Relaxed structures from a DFT study of interstitial H in amorphous Ga-Zn oxide (Ga:Zn = 5:1)

They can include metastable forms and reference structures, such as a clean host or a free molecule. Learned potentials proposed many of the starting structures, and made any amorphous part.

A periodic cell (Ga60HO102Zn12, charge +1), relaxed in r2SCAN:
175
Lattice="12.7669 0 0 0 12.7669 0 0 0 12.7669" pbc="T T T"
O 5.543 11.56 0.082
O 2.913 0.091 0.155
Ga 3.721 7.128 0.165
O 7.713 0.516 0.285
O 0.579 2.182 0.34
O 10.99 3.852 0.313
O 11.981 9.169 0.265
Ga 5.945 9.821 0.384
O 12.314 12.186 0.439
Ga 11.812 1.166 0.494
O 0.715 5.234 0.472
Ga 7.155 2.279 0.622
Ga 1.2 9.077 0.571
Ga 1.378 11.922 0.715
O 10.601 6.509 0.915
Zn 10.976 10.831 0.851
O 5.877 3.982 1.043
O 4.662 8.617 0.986
O 7.649 9.751 1.144
O 2.758 3.239 1.245
O 8.116 5.948 1.342
Zn 4.447 12.571 1.348
Zn 8.328 11.82 1.409
O 3.103 6.298 1.709
Ga 11.498 7.975 1.74
Ga 4.44 3.077 1.877
O 0.609 7.823 1.915
O 1.722 10.409 1.866
Ga 1.242 6.088 1.985
Ga 1.408 2.274 2.064
Ga 11.228 3.506 2.088
O 1.423 0.381 2.226
O 5.141 1.411 2.204
O 11.071 1.669 2.167
Ga 6.671 5.24 2.265
O 10.185 9.283 2.253
O 7.858 2.233 2.403
Ga 9.668 6.107 2.606
O 10.096 11.877 2.624
O 0.165 3.711 2.673
Ga 8.182 8.868 2.705
Ga 4.886 8.201 2.792
O 5.396 6.44 2.914
O 4.392 11.378 2.976
O 7.171 12.142 3.01
O 9.901 4.322 3.05
Ga 6.668 1.107 3.25
O 11.321 6.901 3.331
Ga 2.799 10.503 3.35
Ga 3.675 5.649 3.418
O 6.335 9.153 3.359
Ga 10.481 0.646 3.616
O 4.317 3.914 3.56
O 8.546 7.244 3.59
O 1.686 5.507 3.727
Ga 6.021 10.928 3.734
O 7.043 4.324 3.837
O 3.443 8.803 3.796
Ga 10.3 10.453 3.826
Ga 8.615 3.253 3.938
Ga 1.153 0.408 4.025
O 1.747 2.182 4.015
Ga 0.806 3.772 4.444
O 8.681 9.655 4.441
O 12.13 0.439 4.548
O 9.25 1.569 4.649
O 11.763 9.718 4.726
O 1.934 11.625 4.652
Ga 11.838 7.841 4.802
O 6.275 1.777 4.931
Ga 5.562 3.565 4.912
O 3.719 6.337 5.173
O 11.986 3.157 5.333
Ga 8.753 7.972 5.4
O 10.088 11.58 5.43
O 6.558 11.107 5.501
O 9.041 3.999 5.683
Ga 1.916 6.212 5.708
O 0.521 7.374 5.736
Zn 3.753 8.421 5.72
O 1.632 4.41 6.034
O 10.44 7.418 5.997
Ga 8.422 10.992 6.096
Ga 12.172 1.407 6.177
O 3.785 10.34 6.186
O 4.184 2.608 6.255
O 7.483 7.071 6.343
Ga 11.735 10.89 6.309
Ga 10.653 3.733 6.426
O 6.093 4.449 6.448
Zn 7.888 5.213 6.535
Ga 2.188 11.17 6.46
Zn 5.095 6.029 6.627
Zn 8.645 1.367 6.655
Ga 5.607 1.526 6.717
O 1.173 1.672 6.798
O 0.756 10.084 6.842
Ga 5.318 11.045 6.833
Ga 2.497 2.974 6.874
O 5.05 7.933 7.076
O 8.43 9.345 7.051
O 12.274 12.513 7.139
O 2.506 7.559 7.208
O 10.582 1.964 7.283
O 8.171 12.314 7.405
O 5.083 12.733 7.52
O 7.066 2.111 7.638
Ga 6.763 8.428 7.555
O 10.973 4.951 7.744
Ga 11.002 6.799 7.667
Ga 0.899 8.417 7.652
O 2.511 12.376 7.801
O 10.944 10.262 7.857
O 6.072 10.145 8.239
Ga 0.905 0.339 8.308
O 12.49 7.332 8.437
O 4.615 5.71 8.534
O 2.528 3.553 8.617
Zn 6.515 3.729 8.553
O 8.127 4.923 8.59
Ga 3.687 7.324 8.659
Ga 9.573 9.345 8.72
O 9.673 7.455 8.836
Ga 10.953 1.501 9.132
Ga 7.538 11.874 9.09
Ga 3.995 12.55 9.074
O 6.924 7.658 9.216
O 0.007 1.652 9.263
Zn 9.969 4.489 9.309
Ga 11.615 11.13 9.397
Zn 0.907 3.307 9.535
Ga 8.253 6.487 9.546
O 1.461 8.842 9.551
O 0.577 11.659 9.592
Ga 3.56 4.695 9.701
O 8.41 10.355 9.724
O 2.492 6.258 9.832
O 10.556 12.597 9.808
O 3.518 10.916 9.855
O 10.003 2.764 10.007
O 4.442 8.353 9.99
Ga 5.2 10.075 9.967
O 5.812 11.93 10.045
O 3.46 1.107 10.127
O 5.363 3.746 10.164
O 10.953 9.668 10.263
Ga 1.8 10.467 10.329
O 7.933 0.317 10.469
Ga 1.264 7.312 10.622
Ga 5.927 7.471 10.82
Ga 4.34 2.382 11.027
O 0.234 4.16 11.028
O 10.053 5.234 11.207
O 3.049 3.716 11.333
O 7.484 6.215 11.251
O 12.336 6.97 11.298
O 6.362 9.269 11.413
Ga 9.468 12.756 11.401
Ga 11.19 8.39 11.491
Zn 8.471 9.734 11.607
Ga 6.437 0.052 11.695
Ga 9.756 3.178 11.828
Zn 6.318 4.619 11.787
O 9.404 8.048 11.814
O 4.973 6.299 11.909
H 3.147 12.754 11.988
Ga 11.892 5.263 12.095
O 1.507 10.513 12.123
O 10.339 1.384 12.207
O 5.573 1.668 12.18
O 7.978 3.434 12.221
O 2.157 7.837 12.261
Ga 1.508 3.713 12.413
Ga 9.018 6.331 12.462
O 9.441 11.248 12.469

A periodic cell (Ga60HO102Zn12, charge +1), relaxed in HSE06:
175
Lattice="12.7669 0 0 0 12.7669 0 0 0 12.7669" pbc="T T T"
O 5.567 11.563 0.088
O 2.912 0.078 0.162
Ga 3.736 7.145 0.178
O 7.732 0.518 0.266
O 0.582 2.183 0.342
O 10.998 3.862 0.309
O 11.98 9.165 0.268
Ga 5.959 9.822 0.379
O 12.316 12.188 0.446
Ga 11.819 1.166 0.491
O 0.719 5.226 0.486
Ga 7.168 2.275 0.612
Ga 1.195 9.081 0.576
Ga 1.377 11.918 0.718
O 10.594 6.521 0.925
Zn 10.977 10.832 0.852
O 5.877 3.989 1.04
O 4.681 8.624 0.994
O 7.655 9.75 1.144
O 2.762 3.227 1.246
O 8.117 5.942 1.338
Zn 4.455 12.566 1.347
Zn 8.325 11.826 1.413
O 3.11 6.311 1.713
Ga 11.494 7.981 1.746
Ga 4.446 3.082 1.871
O 0.604 7.825 1.911
O 1.732 10.409 1.865
Ga 1.255 6.103 1.981
Ga 1.411 2.268 2.066
Ga 11.234 3.506 2.08
O 1.409 0.38 2.227
O 5.143 1.418 2.19
O 11.063 1.672 2.153
Ga 6.672 5.242 2.26
O 10.193 9.297 2.263
O 7.848 2.235 2.395
Ga 9.67 6.11 2.602
O 10.093 11.881 2.643
O 0.163 3.682 2.682
Ga 8.193 8.879 2.705
Ga 4.902 8.206 2.798
O 5.397 6.442 2.91
O 9.908 4.324 3.037
O 4.393 11.382 2.983
O 7.158 12.153 3.006
Ga 6.66 1.116 3.242
O 11.314 6.918 3.336
O 6.345 9.166 3.349
Ga 3.676 5.652 3.416
Ga 2.806 10.505 3.351
Ga 10.483 0.659 3.607
O 4.329 3.923 3.55
O 8.551 7.251 3.577
O 1.686 5.497 3.712
Ga 6.023 10.934 3.735
O 7.048 4.315 3.823
O 3.463 8.815 3.798
Ga 10.298 10.46 3.841
Ga 8.624 3.259 3.928
Ga 1.146 0.4 4.022
O 1.747 2.168 4.016
Ga 0.808 3.755 4.442
O 8.685 9.647 4.445
O 12.126 0.456 4.543
O 9.25 1.577 4.638
O 11.757 9.721 4.741
O 1.933 11.623 4.651
Ga 11.839 7.847 4.807
O 6.25 1.773 4.921
Ga 5.569 3.563 4.899
O 3.702 6.341 5.165
O 11.994 3.16 5.35
Ga 8.756 7.966 5.388
O 10.078 11.566 5.448
O 6.555 11.105 5.5
O 9.052 4.011 5.669
Ga 1.905 6.205 5.689
O 0.528 7.374 5.722
Zn 3.746 8.425 5.731
O 1.637 4.406 6.021
O 10.439 7.423 5.994
Ga 8.415 10.983 6.107
Ga 12.174 1.409 6.178
O 3.781 10.346 6.194
O 4.174 2.612 6.262
O 7.499 7.072 6.343
Ga 11.725 10.882 6.324
Ga 10.651 3.73 6.425
O 6.084 4.454 6.426
Zn 7.877 5.205 6.529
Ga 2.182 11.167 6.46
Zn 5.066 6.016 6.625
Zn 8.642 1.357 6.656
Ga 5.588 1.526 6.708
O 1.167 1.673 6.808
O 0.755 10.08 6.849
Ga 5.316 11.05 6.832
Ga 2.488 2.973 6.877
O 5.054 7.92 7.066
O 8.422 9.343 7.057
O 12.275 12.51 7.122
O 2.504 7.56 7.215
O 10.579 1.962 7.285
O 8.153 12.307 7.409
Ga 6.76 8.418 7.549
O 5.064 12.734 7.514
O 7.051 2.111 7.617
O 10.961 4.953 7.737
Ga 10.992 6.797 7.661
Ga 0.905 8.417 7.663
O 2.497 12.368 7.807
O 10.934 10.274 7.875
O 6.06 10.137 8.229
Ga 0.887 0.322 8.304
O 12.473 7.348 8.417
O 4.591 5.698 8.527
O 2.517 3.549 8.62
Zn 6.531 3.712 8.565
O 8.127 4.922 8.594
Ga 3.684 7.316 8.659
Ga 9.569 9.338 8.717
O 9.663 7.45 8.832
Ga 10.946 1.495 9.135
Ga 7.54 11.862 9.096
Ga 3.985 12.545 9.073
O 6.913 7.651 9.211
O 12.764 1.636 9.259
Zn 9.969 4.49 9.31
Ga 11.597 11.127 9.422
Zn 0.903 3.28 9.547
Ga 8.242 6.488 9.54
O 1.454 8.84 9.564
O 0.562 11.647 9.591
Ga 3.545 4.69 9.699
O 8.407 10.344 9.721
O 2.497 6.261 9.845
O 10.549 12.6 9.823
O 3.514 10.914 9.856
O 10.016 2.768 10.01
O 4.445 8.352 9.977
Ga 5.196 10.072 9.955
O 5.815 11.919 10.04
O 3.484 1.094 10.146
O 5.365 3.749 10.165
O 10.946 9.656 10.271
Ga 1.796 10.469 10.332
O 7.929 0.305 10.466
Ga 1.284 7.32 10.644
Ga 5.927 7.481 10.82
Ga 4.354 2.386 11.024
O 0.257 4.16 11.037
O 10.064 5.238 11.21
O 7.491 6.221 11.247
O 3.055 3.708 11.332
O 12.353 6.97 11.305
Ga 9.454 0.005 11.419
O 6.353 9.271 11.409
Ga 11.196 8.38 11.495
Zn 8.492 9.733 11.604
Ga 6.437 0.05 11.689
Ga 9.767 3.186 11.829
Zn 6.324 4.628 11.79
O 9.414 8.043 11.819
O 4.982 6.323 11.918
H 3.131 0.025 11.99
Ga 11.909 5.258 12.088
O 1.498 10.512 12.124
O 10.351 1.393 12.202
O 5.592 1.672 12.17
O 7.991 3.436 12.224
O 2.168 7.845 12.278
Ga 1.519 3.712 12.424
Ga 9.025 6.329 12.462
O 9.445 11.255 12.47

A periodic cell (Ga60HO102Zn12, charge +1), relaxed in r2SCAN:
175
Lattice="12.7669 0 0 0 12.7669 0 0 0 12.7669" pbc="T T T"
O 5.524 11.563 0.096
O 2.853 0.104 0.21
Ga 3.703 7.059 0.207
O 7.743 0.499 0.264
O 11.046 3.848 0.274
O 0.799 5.221 0.31
O 11.984 9.147 0.27
O 0.611 2.171 0.407
Ga 5.92 9.815 0.391
Ga 11.81 1.195 0.583
Ga 7.204 2.275 0.597
Ga 1.202 8.975 0.605
O 12.351 12.216 0.597
Ga 1.394 11.815 0.81
O 10.565 6.515 0.95
Zn 11 10.828 0.866
O 5.927 4.014 1.018
O 4.635 8.605 0.993
O 2.897 3.115 1.068
O 7.645 9.762 1.117
O 8.076 6.02 1.334
Zn 8.352 11.821 1.421
Zn 4.437 12.571 1.367
O 3.036 6.18 1.679
Ga 11.471 7.981 1.759
Ga 1.746 1.936 1.854
Ga 4.522 3.113 1.855
O 0.564 7.695 1.882
O 1.706 10.295 1.918
Ga 1.102 5.913 2.012
Ga 11.224 3.663 2.077
O 5.131 1.415 2.223
O 11.198 1.82 2.25
O 10.182 9.359 2.248
Ga 6.66 5.29 2.26
O 1.669 0.193 2.412
O 7.859 2.222 2.38
Ga 9.617 6.157 2.628
O 10.094 11.956 2.639
Ga 8.175 8.913 2.705
O 12.666 4.495 2.752
Ga 4.864 8.248 2.809
O 5.366 6.479 2.89
O 9.784 4.354 2.982
O 4.376 11.396 2.995
O 7.168 12.135 3.004
Ga 6.675 1.101 3.236
O 6.331 9.189 3.345
Ga 3.67 5.677 3.41
O 11.209 7.019 3.378
Ga 2.762 10.567 3.405
O 4.315 3.928 3.528
Ga 10.523 0.722 3.617
O 1.544 2.394 3.649
O 8.477 7.282 3.598
Ga 6.002 10.95 3.749
O 7.008 4.332 3.814
O 1.78 5.592 3.791
O 3.451 8.861 3.844
Ga 10.303 10.517 3.838
Ga 8.583 3.268 3.92
Ga 1.237 0.601 4.241
Ga 0.722 3.921 4.338
O 8.685 9.687 4.449
O 12.134 0.426 4.542
O 9.244 1.598 4.634
O 11.763 9.761 4.75
O 1.955 11.681 4.728
Ga 11.832 7.885 4.837
O 6.323 1.777 4.92
Ga 5.551 3.56 4.894
O 3.765 6.349 5.194
O 11.978 3.159 5.308
Ga 8.739 7.99 5.4
O 6.536 11.123 5.518
O 10.079 11.601 5.466
O 9.034 4.04 5.648
Ga 1.936 6.213 5.699
O 0.523 7.39 5.747
Zn 3.751 8.434 5.746
O 1.578 4.396 6.004
O 10.424 7.452 6.021
O 4.199 2.578 6.138
Ga 8.413 10.994 6.103
Ga 12.176 1.403 6.157
O 1.326 1.506 6.155
O 7.467 7.079 6.346
O 3.765 10.337 6.3
Ga 11.725 10.902 6.331
Ga 10.639 3.736 6.384
O 6.098 4.432 6.442
Zn 7.886 5.223 6.535
Ga 2.184 11.205 6.505
Zn 8.627 1.351 6.619
Zn 5.134 6.043 6.598
Ga 5.613 1.513 6.689
Ga 2.477 2.905 6.689
O 0.75 10.116 6.912
Ga 5.315 11.058 6.869
O 5.048 7.943 7.107
O 8.418 9.346 7.061
O 10.554 1.956 7.236
O 2.504 7.553 7.211
O 12.28 12.527 7.157
O 8.152 12.309 7.417
O 5.042 12.753 7.54
O 7.061 2.095 7.625
Ga 0.896 8.407 7.647
Ga 6.762 8.429 7.576
O 10.96 4.937 7.724
Ga 10.992 6.786 7.667
O 2.477 12.457 7.846
O 10.918 10.292 7.886
O 6.091 10.16 8.268
Ga 0.84 0.166 8.423
O 12.472 7.339 8.433
O 2.568 3.418 8.472
Zn 6.51 3.724 8.518
O 4.618 5.681 8.493
O 8.121 4.915 8.587
Ga 3.699 7.301 8.643
Ga 9.56 9.323 8.726
O 9.659 7.438 8.836
O 0.036 1.725 8.926
Ga 10.961 1.501 9.062
Ga 7.526 11.846 9.1
Ga 3.986 12.556 9.123
O 6.918 7.65 9.233
Zn 9.954 4.466 9.29
Zn 0.97 3.331 9.447
Ga 11.563 11.097 9.459
Ga 3.553 4.631 9.59
Ga 8.247 6.474 9.556
O 1.459 8.815 9.569
O 8.424 10.348 9.748
O 0.537 11.613 9.713
O 2.469 6.192 9.77
O 3.497 10.888 9.828
O 10.612 12.636 9.855
O 10.053 2.743 10.001
O 4.429 8.328 9.99
Ga 5.184 10.056 9.975
O 5.364 3.72 10.136
O 5.792 11.927 10.062
O 3.452 1.028 10.281
O 10.94 9.618 10.28
Ga 1.815 10.405 10.394
O 7.934 0.298 10.467
Ga 1.297 7.274 10.622
Ga 5.916 7.464 10.841
Ga 4.361 2.381 11.038
O 0.183 3.99 10.963
O 3.008 3.676 11.206
O 10.063 5.224 11.188
O 7.486 6.2 11.256
O 12.348 6.934 11.265
Ga 9.458 0.018 11.433
O 6.339 9.268 11.419
Ga 11.195 8.345 11.508
Zn 8.486 9.732 11.642
Ga 6.43 0.04 11.703
Ga 9.794 3.18 11.815
Zn 6.321 4.62 11.777
O 9.403 8.031 11.813
O 4.975 6.284 11.925
H 3.042 0.145 12.02
Ga 11.939 5.212 12.002
O 5.606 1.682 12.194
O 8.016 3.43 12.198
O 2.184 7.815 12.238
O 1.51 10.463 12.182
O 10.354 1.386 12.268
Ga 1.523 3.675 12.349
Ga 9.024 6.321 12.472
O 9.483 11.254 12.471

A periodic cell (Ga60HO102Zn12, charge +1), relaxed in HSE06:
175
Lattice="12.7669 0 0 0 12.7669 0 0 0 12.7669" pbc="T T T"
O 5.546 11.566 0.1
O 2.853 0.091 0.214
O 7.761 0.5 0.246
Ga 3.715 7.074 0.22
O 11.055 3.857 0.272
O 0.806 5.21 0.319
O 11.983 9.141 0.274
O 0.618 2.17 0.41
Ga 5.934 9.816 0.386
Ga 11.817 1.198 0.582
Ga 7.215 2.272 0.586
Ga 1.198 8.976 0.613
O 12.354 12.222 0.611
Ga 1.393 11.811 0.815
Zn 11.004 10.829 0.868
O 5.926 4.021 1.014
O 10.556 6.528 0.96
O 4.653 8.612 1.001
O 2.904 3.103 1.067
O 7.652 9.762 1.118
O 8.077 6.013 1.331
Zn 8.351 11.827 1.425
Zn 4.444 12.565 1.368
O 3.04 6.194 1.684
Ga 4.529 3.117 1.849
Ga 11.467 7.985 1.765
Ga 1.752 1.929 1.851
O 0.558 7.692 1.879
O 1.716 10.294 1.918
Ga 1.105 5.915 2.013
Ga 11.227 3.67 2.073
O 5.135 1.421 2.209
O 11.194 1.828 2.24
Ga 6.661 5.29 2.256
O 10.19 9.372 2.259
O 1.671 0.191 2.414
O 7.849 2.225 2.371
Ga 9.617 6.16 2.625
Ga 8.185 8.923 2.705
O 10.091 11.961 2.659
O 12.658 4.502 2.763
Ga 4.879 8.253 2.814
O 5.367 6.481 2.886
O 9.785 4.358 2.972
O 4.38 11.4 3.002
O 7.157 12.145 3.001
Ga 6.669 1.11 3.228
O 6.341 9.202 3.335
Ga 3.672 5.679 3.406
O 11.202 7.034 3.383
Ga 2.769 10.57 3.405
O 4.328 3.936 3.518
Ga 10.525 0.735 3.61
O 1.534 2.388 3.64
O 8.482 7.291 3.587
Ga 6.005 10.954 3.749
O 7.011 4.323 3.803
O 1.786 5.578 3.78
O 3.472 8.873 3.845
Ga 8.589 3.275 3.912
Ga 10.301 10.523 3.853
Ga 1.232 0.597 4.237
Ga 0.72 3.912 4.334
O 12.13 0.442 4.538
O 8.688 9.682 4.453
O 9.243 1.607 4.624
O 1.956 11.681 4.727
Ga 11.832 7.889 4.843
O 11.754 9.763 4.766
O 6.299 1.772 4.911
Ga 5.555 3.557 4.885
O 3.749 6.355 5.186
O 11.986 3.16 5.327
Ga 8.742 7.985 5.39
O 6.533 11.119 5.517
O 10.07 11.587 5.484
O 9.045 4.05 5.637
Ga 1.927 6.209 5.682
O 0.53 7.39 5.734
Zn 3.744 8.439 5.754
O 1.581 4.395 5.989
O 10.422 7.456 6.02
O 1.328 1.507 6.147
O 4.194 2.586 6.141
Ga 8.406 10.985 6.114
Ga 12.182 1.403 6.157
O 7.482 7.082 6.345
O 3.761 10.343 6.305
Ga 11.714 10.894 6.347
Ga 10.637 3.733 6.385
O 6.092 4.437 6.424
Zn 7.876 5.217 6.527
Ga 2.177 11.203 6.502
Zn 8.625 1.343 6.621
Zn 5.106 6.031 6.595
Ga 5.597 1.511 6.68
Ga 2.473 2.907 6.685
O 0.749 10.113 6.917
Ga 5.313 11.061 6.867
O 5.051 7.931 7.099
O 8.411 9.345 7.067
O 12.283 12.524 7.143
O 10.554 1.954 7.239
O 2.501 7.554 7.216
O 8.134 12.302 7.42
O 5.022 12.753 7.532
O 7.046 2.095 7.605
Ga 6.758 8.42 7.571
O 10.952 4.939 7.72
Ga 10.982 6.785 7.663
Ga 0.9 8.408 7.655
O 10.91 10.302 7.906
O 2.46 12.444 7.855
O 6.079 10.152 8.259
Ga 0.822 0.141 8.427
O 12.455 7.356 8.415
O 2.551 3.422 8.467
Zn 6.522 3.712 8.525
O 4.594 5.67 8.485
O 8.122 4.915 8.59
Ga 3.695 7.294 8.642
Ga 9.555 9.316 8.723
O 9.65 7.434 8.833
O 0.028 1.703 8.926
Ga 10.955 1.494 9.065
Ga 7.527 11.835 9.105
Ga 3.978 12.55 9.121
O 6.907 7.644 9.228
Zn 9.953 4.466 9.291
Zn 0.954 3.307 9.443
Ga 11.542 11.093 9.486
Ga 3.536 4.625 9.585
Ga 8.235 6.476 9.551
O 1.454 8.812 9.582
O 8.42 10.337 9.746
O 0.521 11.598 9.719
O 2.471 6.194 9.781
O 3.493 10.89 9.842
O 10.605 12.639 9.867
O 10.07 2.747 10.005
O 4.431 8.327 9.975
Ga 5.18 10.054 9.966
O 5.366 3.724 10.135
O 5.795 11.919 10.055
O 3.475 1.025 10.284
O 10.93 9.607 10.29
Ga 1.811 10.403 10.401
O 7.932 0.285 10.467
Ga 1.315 7.279 10.641
Ga 5.913 7.474 10.839
Ga 4.375 2.384 11.032
O 0.205 3.991 10.969
O 3.016 3.668 11.204
O 10.073 5.227 11.193
O 7.492 6.206 11.252
O 12.363 6.931 11.271
O 6.327 9.27 11.414
Ga 9.446 0.032 11.452
Ga 11.202 8.333 11.513
Zn 8.511 9.731 11.639
Ga 6.431 0.039 11.696
Ga 9.805 3.187 11.816
Zn 6.325 4.63 11.779
O 9.413 8.025 11.819
O 4.982 6.306 11.932
H 3.036 0.153 12.029
Ga 11.956 5.205 11.996
O 5.625 1.685 12.182
O 8.029 3.431 12.2
O 1.499 10.461 12.186
O 10.366 1.395 12.265
O 2.192 7.823 12.254
Ga 1.536 3.672 12.353
Ga 9.028 6.319 12.473
O 9.49 11.261 12.473

A periodic cell (Ga60HO102Zn12, charge +1), relaxed in r2SCAN:
175
Lattice="12.7669 0 0 0 12.7669 0 0 0 12.7669" pbc="T T T"
O 2.876 0.079 0.139
O 5.535 11.556 0.094
Ga 3.696 7.057 0.201
O 7.729 0.503 0.284
O 11.035 3.847 0.29
O 0.786 5.245 0.334
O 11.979 9.149 0.277
O 0.598 2.197 0.433
Ga 5.922 9.809 0.392
Ga 11.81 1.19 0.572
Ga 7.195 2.274 0.614
Ga 1.191 8.975 0.585
O 12.34 12.21 0.554
Ga 1.395 11.813 0.706
O 10.574 6.508 0.945
Zn 10.991 10.824 0.856
O 5.922 4.001 1.037
O 4.641 8.595 0.987
O 7.637 9.754 1.139
O 2.859 3.166 1.158
O 8.086 6.008 1.341
Zn 4.432 12.569 1.343
Zn 8.332 11.811 1.419
O 3.041 6.194 1.693
Ga 11.476 7.973 1.759
Ga 1.692 2.006 1.916
Ga 4.516 3.105 1.878
O 0.57 7.702 1.891
O 1.72 10.31 1.863
Ga 1.114 5.916 2.031
Ga 11.235 3.634 2.09
O 5.118 1.403 2.227
O 1.635 0.201 2.291
O 11.204 1.786 2.26
Ga 6.672 5.277 2.27
O 10.176 9.334 2.25
O 7.853 2.219 2.403
Ga 9.627 6.142 2.63
O 10.091 11.937 2.631
O 12.742 4.377 2.738
Ga 8.168 8.891 2.715
Ga 4.873 8.225 2.797
O 5.375 6.46 2.894
O 9.807 4.341 3
O 4.376 11.376 2.973
O 7.162 12.135 3.012
Ga 6.66 1.099 3.25
Ga 3.676 5.67 3.418
O 11.233 6.982 3.373
O 6.323 9.171 3.365
Ga 2.779 10.513 3.356
Ga 10.481 0.702 3.618
O 4.309 3.917 3.554
O 8.489 7.264 3.608
Ga 6.001 10.939 3.747
O 1.527 2.261 3.78
O 7.014 4.33 3.832
O 1.781 5.571 3.802
O 3.437 8.815 3.814
Ga 10.29 10.493 3.83
Ga 8.587 3.267 3.937
Ga 1.125 0.42 4.05
Ga 0.736 3.877 4.375
O 8.679 9.672 4.449
O 12.113 0.403 4.552
O 9.242 1.594 4.656
O 11.758 9.749 4.733
O 1.93 11.638 4.676
Ga 11.831 7.872 4.832
O 6.29 1.78 4.931
Ga 5.548 3.568 4.915
O 3.772 6.337 5.203
O 11.965 3.144 5.297
Ga 8.741 7.985 5.411
O 10.071 11.595 5.447
O 6.547 11.124 5.512
O 9.04 4.035 5.665
Ga 1.939 6.21 5.703
O 0.518 7.373 5.748
Zn 3.768 8.414 5.728
O 1.584 4.396 6.019
O 10.429 7.445 6.024
Ga 8.413 10.995 6.105
Ga 12.164 1.41 6.164
O 4.178 2.592 6.199
O 3.792 10.337 6.203
Ga 11.723 10.898 6.315
Ga 10.647 3.737 6.404
O 7.471 7.077 6.358
O 6.099 4.435 6.46
Zn 7.889 5.221 6.549
Ga 2.194 11.159 6.47
O 1.225 1.591 6.618
Zn 5.13 6.04 6.633
Zn 8.637 1.357 6.657
Ga 5.606 1.524 6.709
Ga 2.482 2.958 6.806
O 0.752 10.089 6.859
Ga 5.317 11.053 6.854
O 5.05 7.946 7.109
O 8.423 9.349 7.063
O 12.252 12.52 7.145
O 2.509 7.55 7.203
O 10.571 1.968 7.268
O 8.168 12.311 7.422
O 5.079 12.743 7.54
O 7.062 2.105 7.639
Ga 0.896 8.401 7.636
Ga 6.765 8.433 7.582
O 10.97 4.942 7.737
Ga 10.998 6.792 7.676
O 2.524 12.371 7.813
O 10.935 10.275 7.868
Ga 0.906 0.303 8.279
O 6.079 10.157 8.26
O 12.484 7.333 8.441
Zn 6.518 3.73 8.544
O 4.636 5.706 8.537
O 2.565 3.507 8.561
O 8.131 4.923 8.6
Ga 3.695 7.319 8.653
Ga 9.577 9.341 8.733
O 9.672 7.453 8.847
Ga 10.971 1.497 9.109
O 0.03 1.68 9.132
Ga 7.538 11.862 9.106
Ga 4 12.545 9.103
O 6.927 7.656 9.238
Zn 9.963 4.467 9.302
Ga 11.618 11.128 9.409
Zn 0.94 3.324 9.473
O 1.475 8.829 9.537
Ga 8.258 6.486 9.565
O 0.582 11.661 9.601
Ga 3.569 4.676 9.665
O 8.418 10.35 9.744
O 2.479 6.225 9.795
O 10.589 12.613 9.841
O 3.518 10.905 9.866
O 10.031 2.745 10.015
O 4.437 8.341 9.996
Ga 5.197 10.063 9.983
O 5.812 11.927 10.064
O 3.467 1.068 10.204
O 5.375 3.734 10.161
O 10.967 9.663 10.272
Ga 1.799 10.447 10.329
O 7.943 0.309 10.48
Ga 1.284 7.304 10.612
Ga 5.915 7.461 10.837
Ga 4.363 2.382 11.035
O 0.189 4.036 10.989
O 10.064 5.231 11.199
O 3.039 3.696 11.282
O 7.49 6.208 11.265
O 12.344 6.958 11.27
O 6.352 9.263 11.424
Ga 9.476 12.764 11.422
Ga 11.199 8.377 11.492
Zn 8.473 9.729 11.631
Ga 6.439 0.043 11.707
Ga 9.787 3.177 11.829
Zn 6.33 4.622 11.791
O 9.412 8.043 11.809
O 4.968 6.278 11.919
H 3.089 0.097 11.955
Ga 11.926 5.237 12.03
O 1.465 10.452 12.12
O 5.594 1.673 12.198
O 8.01 3.432 12.219
O 2.18 7.818 12.237
O 10.348 1.379 12.268
Ga 1.513 3.7 12.368
Ga 9.029 6.332 12.473
O 9.462 11.247 12.478
